Relaxed structures from a DFT study of these cases:
- an O vacancy with added 2 H near the interface of amorphous HfO2 on amorphous In3GaZn2O8
- an O vacancy near the interface of amorphous HfO2 on amorphous In3GaZn2O8

They can include metastable forms and reference structures, such as a clean host or a free molecule. Learned potentials proposed many of the starting structures, and made any amorphous part.

A periodic cell (Ga10H2Hf40In30O159Zn20, charge +4), relaxed in HSE06:
261
Lattice="11 0 0 0 11 0 0 0 26.6804" pbc="T T T"
O 5.163 3.365 0.055
In 1.697 9.266 0.236
O 4.296 5.869 0.352
O 5.004 0.06 0.535
Ga 0.809 4.097 0.725
O 3.447 8.327 0.75
In 9.627 1.855 0.911
O 10.49 5.41 0.94
O 0.454 7.749 1.095
Zn 4.839 1.845 1.195
O 7.006 5.441 1.403
Zn 6.908 7.503 1.448
O 7.392 9.672 1.456
O 8.887 7.397 1.676
In 9.562 9.445 1.765
O 0.528 2.631 1.879
In 4.778 9.549 1.934
O 0.629 10.193 1.88
Zn 7.138 0.547 1.952
In 1.781 0.943 1.961
Zn 5.713 4.146 1.963
O 1.905 5.004 2.047
In 3.636 6.573 2.14
In 8.834 5.28 2.314
O 9.179 0.45 2.441
O 6.38 2.333 2.409
Ga 0.707 6.432 2.377
O 3.432 2.1 2.59
O 9.095 3.237 2.776
O 5.355 7.683 2.809
O 3.022 10.39 2.962
Zn 3.005 3.841 3.301
O 2.07 7.308 3.321
O 4.609 5.007 3.352
O 5.671 10.832 3.426
O 10.534 5.857 3.689
In 1.466 9.209 3.66
Zn 7.594 2.435 3.863
In 10.924 3.498 3.885
O 10.254 9.127 3.919
Zn 4.049 0.778 3.952
O 0.605 1.344 4.135
O 7.969 5.624 4.272
In 9.918 0.184 4.419
In 5.837 6.456 4.564
In 9.259 7.385 4.616
O 7.301 8.054 4.843
O 7.957 0.619 4.915
O 1.856 3.702 4.942
In 6.601 9.901 4.971
O 3.881 6.743 5.624
O 3.334 1.045 5.739
O 7.145 3.076 5.662
O 9.896 3.592 5.706
O 1.855 9.134 5.737
Ga 8.16 4.62 5.839
In 1.419 1.664 5.991
O 4.814 9.575 6.109
In 2.653 5.169 6.239
O 6.355 5.457 6.334
Ga 3.413 8.362 6.276
O 10.666 0.175 6.467
O 9.763 8.078 6.569
In 7.744 1.399 6.846
Zn 0.295 9.273 6.845
H 8.4 9.57 6.83
Ga 4.38 0.181 6.942
Zn 5.572 3.542 6.857
O 7.616 10.11 7.051
O 5.706 1.443 7.25
O 3.876 4.156 7.512
O 8.867 5.287 7.455
O 1.055 5.491 7.471
In 10.607 3.972 7.691
Ga 9.211 7.017 7.932
O 0.959 2.219 7.952
Zn 6.373 6.046 8.116
O 9.03 2.236 8.183
O 3.066 7.949 8.163
H 3.868 7.505 8.493
In 10.46 0.596 8.564
O 7.588 7.498 8.732
O 0.666 9.771 8.74
O 4.134 10.707 8.671
O 6.342 4.036 8.808
Zn 1.441 6.575 9.043
In 7.275 9.598 9.07
Zn 5.347 1.258 9.287
O 10.468 7.03 9.297
Zn 2.077 2.084 9.522
O 7.081 0.623 9.646
In 4.332 4.445 9.569
O 9.242 9.995 9.625
In 8.088 3.53 9.696
O 5.212 6.462 9.725
In 2.579 9.74 9.662
O 10.1 4.267 9.784
O 4.004 2.43 9.895
Ga 10.591 8.801 10.234
O 2.675 5.641 10.251
O 10.416 1.201 10.527
O 2.249 0.49 10.718
O 1.423 8.075 10.67
Ga 9.803 5.938 10.814
O 6.442 9.045 10.884
In 6.983 7.037 10.962
O 8.021 5.266 11.141
In 8.504 0.575 11.196
O 1.622 2.981 11.22
In 3.785 7.148 11.234
O 9.119 7.689 11.283
O 3.72 9.184 11.399
O 8.414 2.677 11.607
In 10.574 3.022 11.643
Zn 0.755 0.398 11.925
In 3.597 1.903 11.948
Ga 5.276 10.063 11.855
O 10.837 9.652 12.048
O 4.066 4.071 12.058
In 2.04 4.771 12.143
O 5.434 0.863 12.219
O 10.869 5.222 12.158
O 5.459 6.732 12.524
In 1.294 8.293 12.821
Zn 8.027 4.153 12.897
O 7.96 10.596 12.902
O 2.641 6.613 13.075
In 9.128 8.786 13.087
O 10.771 1.527 13.176
Ga 4.993 5.068 13.268
O 2.592 0.972 13.52
O 5.241 9.806 13.729
O 6.382 4.033 13.778
O 10.677 7.456 13.822
O 1.229 3.918 13.939
O 7.754 7.663 14.049
Zn 5.907 7.956 14.094
Hf 6.387 0.438 14.299
O 9.218 4.476 14.374
Hf 10.941 5.54 14.384
Zn 3.349 10.386 14.396
O 2.283 8.741 14.602
Hf 1.21 2.023 14.717
Zn 9.851 0.713 14.813
O 4.325 5.315 14.976
O 5.182 1.906 15.088
O 8.109 0.411 15.36
Hf 3.133 7.011 15.39
O 0.556 10.928 15.367
Zn 8.282 6.735 15.609
O 10.493 2.418 15.707
O 4.898 7.974 15.714
Hf 5.823 3.892 15.785
O 1.468 5.915 15.78
O 2.48 2.382 16.232
O 9.979 5.919 16.216
O 5.89 10.778 16.2
O 7.479 2.767 16.34
O 3.131 10.704 16.316
O 6.947 5.441 16.379
Hf 9.245 3.833 16.453
Hf 1.369 9.727 16.745
Hf 4.343 1.214 16.888
O 7.64 7.952 17.061
O 2.456 7.838 17.221
Hf 7.79 0.907 17.334
O 4.685 3.384 17.34
Hf 5.814 8.945 17.255
O 10.789 8.28 17.378
O 0.134 4.133 17.591
Hf 0.636 6.4 17.64
O 9.484 10.696 17.66
Hf 2.006 3.324 17.921
O 9.231 2.099 18.226
O 8.629 4.661 18.204
O 5.956 1.28 18.338
Hf 7.078 6.024 18.363
Hf 9.046 8.817 18.358
O 5.317 7.405 18.461
O 4.504 9.921 18.548
O 7.23 10.04 18.531
O 1.288 10.682 18.492
O 3.363 1.903 18.689
O 2.18 5.198 18.692
O 0.89 2.148 19.122
Hf 10.48 0.585 19.245
O 5.98 4.815 19.338
Hf 10.049 3.7 19.442
Hf 5.24 3.009 19.472
O 10.692 5.905 19.496
O 8.348 7.198 19.493
Hf 3.66 8.174 19.477
O 1.544 7.751 19.762
O 10.021 9.507 20.001
Hf 2.501 0.703 20.118
Hf 5.901 10.733 20.057
O 6.822 2.445 20.525
Hf 1.539 5.804 20.636
O 4.514 1.058 20.745
O 9.827 1.968 20.693
O 8.711 4.524 20.731
O 3.639 6.559 20.68
O 2.723 9.749 20.777
O 5.069 9.05 20.931
O 0.635 0.213 21.007
O 0.486 4.015 21.021
Hf 9.305 6.364 21.141
O 4.31 3.705 21.181
Hf 0.717 9.096 21.199
O 7.337 10.671 21.386
O 2.301 1.952 21.734
O 0.115 6.997 21.876
Hf 7.479 3.512 21.997
Hf 0.316 2.172 22.075
O 8.037 7.626 22.088
Hf 4.385 5.499 22.267
O 6.404 5.232 22.396
O 2.25 5.633 22.541
Hf 3.893 9.168 22.629
Hf 8.226 9.537 22.646
Hf 4.151 2.172 22.679
O 1.962 8.568 22.833
O 10.235 9.422 22.794
O 4.201 0.061 23.144
O 8.845 5.39 23.084
O 6.197 2.377 23.279
O 8.896 2.631 23.267
O 4.801 7.405 23.297
O 0.611 0.699 23.723
O 4.053 4.056 23.681
O 0.425 3.272 23.808
Hf 7.245 6.613 23.778
Hf 1.342 6.87 23.814
O 7.287 8.663 24.248
O 8.616 10.913 24.256
Hf 9.716 4.219 24.526
O 3.223 1.853 24.604
Hf 7.544 1.704 24.652
Hf 10.523 10.273 24.675
O 10.92 5.929 24.913
O 3.696 9.227 24.872
O 6.129 0.212 24.957
O 5.733 5.826 25.009
O 2.804 6.314 25.047
O 0.572 8.519 25.238
Hf 4.113 0.137 25.277
Hf 1.171 1.932 25.254
O 8.019 3.507 25.481
O 8.396 6.279 25.504
Hf 3.837 4.408 25.638
Hf 4.472 7.43 25.596
Hf 7.3 9.875 26.021
O 10.835 0.605 26.184
O 10.577 3.159 26.184
Zn 6.907 4.864 26.246
O 9.3 9.154 26.226
O 2.145 3.561 26.273
Hf 10.047 7.135 26.354
O 2.357 0.328 26.542
O 6.03 8.336 26.538
O 7.932 0.965 26.642

A periodic cell (Ga10H2Hf40In30O159Zn20, charge +2), relaxed in HSE06:
261
Lattice="11 0 0 0 11 0 0 0 26.6804" pbc="T T T"
In 1.703 9.249 0.24
O 4.332 5.807 0.342
O 5.021 0.067 0.537
O 3.464 8.318 0.732
Ga 0.826 4.088 0.757
O 10.505 5.404 0.935
In 9.649 1.832 0.956
Zn 5.035 1.922 1.101
O 0.409 7.795 1.12
O 7.042 5.344 1.431
Zn 6.905 7.425 1.432
O 7.411 9.668 1.46
O 8.862 7.364 1.599
In 9.588 9.411 1.776
In 1.912 0.95 1.888
O 0.619 2.61 1.948
In 4.835 9.549 1.943
O 0.679 10.237 1.87
O 1.936 5.103 1.963
Zn 7.194 0.48 2.142
In 3.647 6.587 2.111
O 3.549 2.17 2.433
Zn 5.912 4.171 2.394
In 8.898 5.258 2.365
Ga 0.71 6.478 2.407
O 9.209 0.419 2.47
O 6.431 2.333 2.497
O 9.178 3.203 2.805
O 5.368 7.667 2.772
O 3.087 10.443 2.955
Zn 3.011 3.882 3.156
O 2.085 7.386 3.301
O 4.599 5.073 3.433
O 5.749 10.777 3.481
In 1.471 9.286 3.645
O 10.499 5.959 3.675
Zn 4.197 0.862 3.851
O 10.229 9.102 3.882
Zn 7.723 2.438 3.961
In 0.021 3.31 4.019
O 0.606 1.226 4.34
O 7.901 5.62 4.272
In 9.857 0.11 4.503
In 5.764 6.577 4.648
In 9.206 7.387 4.641
O 1.946 3.881 4.77
O 7.951 0.695 4.948
O 7.254 8.106 4.861
H 3.009 2.469 5.247
In 6.568 9.955 5.207
O 3.321 1.558 5.432
O 3.775 6.918 5.631
O 7.068 3.098 5.71
O 9.833 3.669 5.667
O 1.772 9.475 5.738
Ga 8.099 4.644 5.879
O 4.593 9.761 6.123
In 1.479 0.82 6.213
In 2.598 5.261 6.191
O 6.305 5.526 6.361
Ga 3.265 8.481 6.419
O 10.518 10.945 6.543
O 9.889 7.807 6.551
Zn 5.492 3.586 6.867
In 7.56 1.401 6.957
Zn 0.224 9.098 6.983
O 7.265 10.34 7.129
Ga 4.422 0.09 7.378
O 5.478 1.575 7.371
O 3.836 4.29 7.484
O 8.784 5.213 7.535
O 1.021 5.419 7.476
H 2.783 0.231 7.632
In 10.598 3.877 7.653
O 0.888 2.053 7.896
Ga 9.13 6.965 7.959
O 9.028 2.265 8.114
O 2.725 8.114 8.146
Zn 6.302 6.07 8.16
In 10.276 0.531 8.581
O 7.532 7.531 8.743
O 6.299 3.999 8.828
O 0.538 9.77 8.831
Zn 1.474 6.659 8.939
In 7.034 9.699 9.041
O 4.763 10.387 9.081
O 10.428 7.005 9.293
Zn 5.437 1.39 9.486
Zn 1.989 2.017 9.469
In 4.281 4.444 9.535
O 7.219 0.899 9.648
In 2.594 9.634 9.626
In 8.069 3.465 9.688
O 9.083 9.976 9.694
O 10.105 4.207 9.789
O 5.261 6.38 9.834
O 3.921 2.424 9.863
O 2.641 5.635 10.238
Ga 10.513 8.788 10.244
O 10.41 1.174 10.532
O 2.28 0.413 10.643
O 1.359 8.045 10.702
Ga 9.823 5.897 10.78
In 7.019 7.06 10.945
O 6.508 9.083 10.99
O 8.034 5.258 11.126
In 8.506 0.543 11.231
O 1.614 2.923 11.216
In 3.796 7.112 11.191
O 9.141 7.656 11.324
O 3.634 9.121 11.494
In 10.56 2.999 11.623
O 8.429 2.675 11.655
Ga 5.192 10.049 11.798
Zn 0.761 0.366 11.86
In 3.546 1.89 11.915
O 4.04 4.046 12.079
In 2.022 4.756 12.106
O 10.81 9.658 12.076
O 5.394 0.852 12.16
O 10.871 5.202 12.162
O 5.46 6.73 12.546
In 1.307 8.283 12.796
Zn 8.028 4.177 12.876
O 7.992 10.636 12.98
O 2.635 6.578 13.106
In 9.137 8.779 13.099
O 10.793 1.497 13.164
Ga 4.982 5.064 13.258
O 2.58 0.947 13.507
O 5.225 9.823 13.712
O 6.386 4.046 13.779
O 10.696 7.447 13.842
O 1.235 3.9 13.934
O 7.751 7.725 14.108
Zn 5.891 7.97 14.058
Hf 6.391 0.417 14.282
O 9.204 4.51 14.383
Hf 10.955 5.533 14.371
Zn 3.347 10.364 14.376
O 2.26 8.735 14.615
Hf 1.199 2.008 14.695
Zn 9.827 0.706 14.76
O 4.33 5.299 14.985
O 5.198 1.903 15.083
O 8.101 0.418 15.39
Hf 3.129 6.989 15.36
O 0.528 10.923 15.383
Zn 8.296 6.725 15.605
O 10.476 2.417 15.683
O 4.889 7.967 15.702
Hf 5.826 3.891 15.773
O 1.479 5.888 15.791
O 2.474 2.365 16.222
O 9.996 5.92 16.225
O 5.881 10.763 16.192
O 3.127 10.7 16.305
O 7.483 2.776 16.361
Hf 9.251 3.837 16.441
O 6.954 5.439 16.38
Hf 1.37 9.719 16.724
Hf 4.344 1.208 16.868
O 7.64 7.935 17.078
O 2.451 7.82 17.223
Hf 5.813 8.929 17.237
Hf 7.793 0.909 17.34
O 4.679 3.376 17.332
O 10.787 8.275 17.383
O 0.137 4.117 17.59
Hf 0.643 6.398 17.632
O 9.479 10.689 17.675
Hf 2.012 3.314 17.907
O 9.241 2.09 18.238
O 8.638 4.658 18.205
O 5.951 1.27 18.333
Hf 7.087 6.018 18.359
Hf 9.046 8.81 18.363
O 5.315 7.395 18.453
O 4.504 9.905 18.54
O 7.226 10.03 18.531
O 1.289 10.675 18.487
O 3.363 1.892 18.68
O 2.181 5.183 18.696
O 0.896 2.143 19.122
Hf 10.486 0.577 19.244
O 5.98 4.806 19.325
Hf 10.056 3.694 19.44
Hf 5.244 2.999 19.462
O 10.697 5.896 19.497
O 8.35 7.191 19.505
Hf 3.655 8.164 19.461
O 1.543 7.745 19.768
O 10.026 9.499 20.005
Hf 5.898 10.714 20.049
Hf 2.5 0.696 20.11
O 6.826 2.44 20.523
Hf 1.542 5.796 20.635
O 4.515 1.048 20.734
O 9.832 1.962 20.702
O 8.712 4.515 20.726
O 3.643 6.547 20.664
O 2.724 9.742 20.772
O 5.066 9.034 20.923
O 0.637 0.206 21.009
O 0.486 4.011 21.031
Hf 9.31 6.352 21.147
O 4.31 3.696 21.166
Hf 0.716 9.09 21.205
O 7.325 10.642 21.391
O 2.301 1.946 21.727
O 0.117 6.995 21.878
Hf 7.492 3.496 22.004
Hf 0.317 2.166 22.086
O 8.054 7.615 22.106
Hf 4.397 5.498 22.252
O 6.416 5.217 22.399
O 2.258 5.644 22.538
Hf 3.898 9.16 22.628
Hf 4.157 2.166 22.668
Hf 8.217 9.528 22.671
O 1.965 8.572 22.837
O 10.229 9.417 22.802
O 4.215 0.055 23.132
O 8.865 5.365 23.08
O 6.199 2.372 23.274
O 8.895 2.624 23.287
O 4.792 7.388 23.285
O 0.6 0.694 23.722
O 4.036 4.059 23.654
O 0.424 3.266 23.825
Hf 7.271 6.588 23.803
Hf 1.349 6.87 23.825
O 7.287 8.646 24.268
O 8.615 10.916 24.265
O 3.211 1.841 24.573
Hf 9.716 4.226 24.559
Hf 7.537 1.712 24.683
Hf 10.517 10.266 24.688
O 10.938 5.919 24.922
O 3.741 9.222 24.859
O 6.141 0.201 24.954
O 5.758 5.821 25.008
O 2.81 6.32 25.051
O 0.584 8.516 25.238
Hf 4.132 0.139 25.27
Hf 1.173 1.922 25.256
O 8.047 3.508 25.502
O 8.421 6.246 25.489
Hf 3.846 4.366 25.619
Hf 4.493 7.408 25.59
Hf 7.304 9.886 26.058
O 10.844 0.596 26.191
O 10.603 3.14 26.226
O 9.304 9.155 26.221
O 2.171 3.517 26.305
Zn 6.78 4.716 26.305
O 5.273 3.235 26.423
Hf 10.029 7.116 26.37
O 2.37 0.303 26.499
O 6.037 8.322 26.556
O 7.939 0.972 26.662

A periodic cell (Ga10H2Hf40In30O159Zn20, charge +2), relaxed in HSE06:
261
Lattice="11 0 0 0 11 0 0 0 26.6804" pbc="T T T"
In 1.707 9.245 0.242
O 4.335 5.804 0.342
O 5.008 0.071 0.55
O 3.464 8.31 0.736
Ga 0.833 4.084 0.763
O 10.512 5.401 0.937
In 9.654 1.829 0.952
Zn 5.033 1.925 1.106
O 0.409 7.793 1.125
O 7.04 5.337 1.432
Zn 6.905 7.42 1.43
O 7.423 9.663 1.456
O 8.862 7.359 1.592
In 9.597 9.406 1.776
In 1.915 0.948 1.894
O 0.618 2.6 1.944
In 4.839 9.537 1.942
O 0.688 10.232 1.876
O 1.94 5.093 1.973
Zn 7.201 0.473 2.141
In 3.646 6.57 2.113
Zn 5.912 4.168 2.402
In 8.898 5.263 2.36
Ga 0.716 6.473 2.411
O 9.219 0.418 2.468
O 3.552 2.168 2.463
O 6.423 2.324 2.505
O 9.181 3.207 2.799
O 5.369 7.656 2.772
O 3.096 10.445 2.964
Zn 3.004 3.867 3.215
O 2.09 7.383 3.303
O 4.598 5.063 3.445
O 5.769 10.757 3.479
O 10.494 5.966 3.674
In 1.481 9.283 3.652
Zn 4.226 0.861 3.823
O 10.234 9.104 3.881
Zn 7.734 2.439 3.951
In 0.015 3.32 4.015
O 0.63 1.228 4.339
O 7.899 5.622 4.266
In 9.868 0.112 4.498
In 5.76 6.577 4.649
In 9.209 7.391 4.643
O 1.889 3.918 4.769
O 7.959 0.699 4.936
O 7.257 8.1 4.865
In 6.579 9.95 5.218
O 3.452 1.349 5.558
O 3.772 6.901 5.646
O 7.078 3.109 5.694
O 9.829 3.661 5.67
O 1.783 9.474 5.741
H 3.553 2.279 5.798
Ga 8.119 4.649 5.864
O 4.622 9.721 6.143
In 1.456 0.857 6.22
In 2.575 5.256 6.189
O 6.306 5.535 6.365
Ga 3.271 8.471 6.427
O 9.897 7.82 6.549
O 10.519 10.954 6.541
In 7.567 1.41 6.939
Zn 5.552 3.634 6.881
Zn 0.238 9.107 6.982
O 7.313 10.348 7.125
Ga 4.378 0.128 7.304
O 5.49 1.588 7.363
O 3.808 4.189 7.428
O 8.788 5.235 7.516
O 1.02 5.417 7.498
H 2.734 0.201 7.678
In 10.584 3.887 7.663
O 0.883 2.069 7.898
Ga 9.13 6.983 7.954
O 9.025 2.268 8.108
O 2.715 8.112 8.15
Zn 6.322 6.09 8.162
In 10.256 0.526 8.584
O 7.531 7.548 8.74
O 6.299 4.024 8.819
O 0.52 9.769 8.838
Zn 1.46 6.67 8.949
In 7.007 9.717 9.028
O 4.76 10.412 9.028
O 10.415 7.007 9.299
Zn 5.409 1.37 9.456
Zn 1.979 2.017 9.475
In 4.265 4.442 9.491
In 2.595 9.648 9.609
O 7.214 0.952 9.661
In 8.043 3.421 9.705
O 9.059 9.983 9.698
O 10.074 4.2 9.792
O 5.246 6.383 9.817
O 3.913 2.431 9.863
O 2.638 5.622 10.225
Ga 10.498 8.789 10.244
O 10.397 1.176 10.531
O 2.277 0.415 10.644
O 1.361 8.04 10.696
Ga 9.798 5.888 10.777
In 7.004 7.064 10.941
O 6.494 9.092 10.976
O 8.009 5.255 11.126
In 8.494 0.537 11.238
O 1.6 2.92 11.216
In 3.781 7.112 11.177
O 9.123 7.652 11.324
O 3.633 9.125 11.476
In 10.548 2.998 11.63
O 8.422 2.67 11.679
Ga 5.186 10.048 11.808
Zn 0.753 0.364 11.854
In 3.547 1.895 11.917
O 4.026 4.04 12.091
In 2.013 4.754 12.099
O 10.8 9.653 12.067
O 5.39 0.849 12.173
O 10.859 5.202 12.158
O 5.446 6.732 12.538
In 1.301 8.28 12.789
Zn 8.015 4.186 12.879
O 7.982 10.624 12.984
O 2.627 6.575 13.096
In 9.129 8.771 13.1
O 10.788 1.487 13.165
Ga 4.969 5.067 13.257
O 2.578 0.949 13.507
O 5.217 9.817 13.716
O 6.375 4.053 13.784
O 10.69 7.447 13.84
O 1.222 3.898 13.929
O 7.741 7.717 14.108
Zn 5.882 7.962 14.06
Hf 6.384 0.415 14.284
O 9.198 4.51 14.385
Hf 10.948 5.532 14.367
Zn 3.338 10.365 14.377
O 2.257 8.734 14.604
Hf 1.194 2.007 14.692
Zn 9.824 0.701 14.764
O 4.322 5.302 14.987
O 5.195 1.902 15.088
O 8.096 0.422 15.39
Hf 3.121 6.991 15.357
O 0.524 10.92 15.385
Zn 8.29 6.723 15.607
O 10.47 2.415 15.682
O 4.883 7.965 15.706
Hf 5.819 3.893 15.775
O 1.473 5.886 15.785
O 2.469 2.361 16.222
O 9.992 5.919 16.223
O 5.876 10.76 16.193
O 3.123 10.697 16.307
O 7.477 2.779 16.365
Hf 9.248 3.836 16.44
O 6.946 5.44 16.384
Hf 1.365 9.717 16.727
Hf 4.339 1.206 16.869
O 7.637 7.935 17.079
O 2.44 7.818 17.216
Hf 5.81 8.927 17.238
Hf 7.789 0.911 17.341
O 4.668 3.377 17.334
O 10.781 8.274 17.385
O 0.136 4.116 17.588
Hf 0.639 6.395 17.627
O 9.476 10.689 17.676
Hf 2.013 3.313 17.906
O 9.238 2.09 18.238
O 8.638 4.659 18.204
O 5.948 1.27 18.332
Hf 7.086 6.017 18.362
Hf 9.042 8.811 18.365
O 5.313 7.395 18.457
O 4.502 9.904 18.543
O 7.223 10.03 18.533
O 1.286 10.673 18.49
O 3.36 1.889 18.681
O 2.179 5.184 18.694
O 0.894 2.144 19.122
Hf 10.484 0.577 19.245
O 5.98 4.803 19.327
Hf 10.056 3.694 19.439
Hf 5.241 2.997 19.464
O 10.698 5.896 19.497
O 8.349 7.19 19.507
Hf 3.658 8.165 19.469
O 1.547 7.746 19.772
O 10.025 9.499 20.006
Hf 2.498 0.696 20.113
Hf 5.897 10.714 20.051
O 6.823 2.435 20.524
Hf 1.543 5.796 20.634
O 4.513 1.046 20.736
O 9.83 1.962 20.703
O 8.71 4.513 20.724
O 3.645 6.542 20.664
O 2.723 9.744 20.777
O 5.065 9.033 20.927
O 0.634 0.206 21.01
O 0.485 4.011 21.031
Hf 9.311 6.349 21.147
O 4.31 3.694 21.168
Hf 0.716 9.089 21.205
O 7.324 10.638 21.394
O 2.3 1.945 21.73
O 0.118 6.994 21.878
Hf 7.494 3.49 22.003
Hf 0.316 2.165 22.086
O 8.055 7.611 22.108
Hf 4.398 5.495 22.254
O 6.417 5.212 22.402
O 2.26 5.641 22.537
Hf 3.897 9.16 22.633
Hf 4.157 2.163 22.671
Hf 8.217 9.524 22.672
O 1.964 8.572 22.839
O 10.229 9.414 22.802
O 4.219 0.054 23.137
O 8.868 5.36 23.079
O 6.2 2.367 23.275
O 8.897 2.62 23.288
O 4.788 7.387 23.288
O 0.601 0.692 23.722
O 4.037 4.056 23.656
O 0.426 3.264 23.825
Hf 7.277 6.582 23.804
Hf 1.351 6.867 23.824
O 7.29 8.639 24.271
O 8.615 10.91 24.268
O 3.211 1.839 24.575
Hf 9.717 4.223 24.561
Hf 7.538 1.708 24.685
Hf 10.521 10.261 24.686
O 10.942 5.916 24.921
O 3.74 9.222 24.865
O 6.142 0.197 24.965
O 5.762 5.821 25.01
O 2.812 6.316 25.053
O 0.589 8.513 25.239
Hf 4.132 0.138 25.277
Hf 1.173 1.919 25.257
O 8.047 3.504 25.503
O 8.427 6.238 25.489
Hf 3.845 4.364 25.62
Hf 4.494 7.405 25.59
Hf 7.313 9.88 26.057
O 10.845 0.591 26.19
O 10.606 3.139 26.226
O 9.312 9.15 26.219
O 2.173 3.512 26.309
Zn 6.779 4.71 26.306
O 5.271 3.232 26.425
Hf 10.035 7.112 26.37
O 2.369 0.303 26.504
O 6.033 8.326 26.561
O 7.942 0.969 26.665
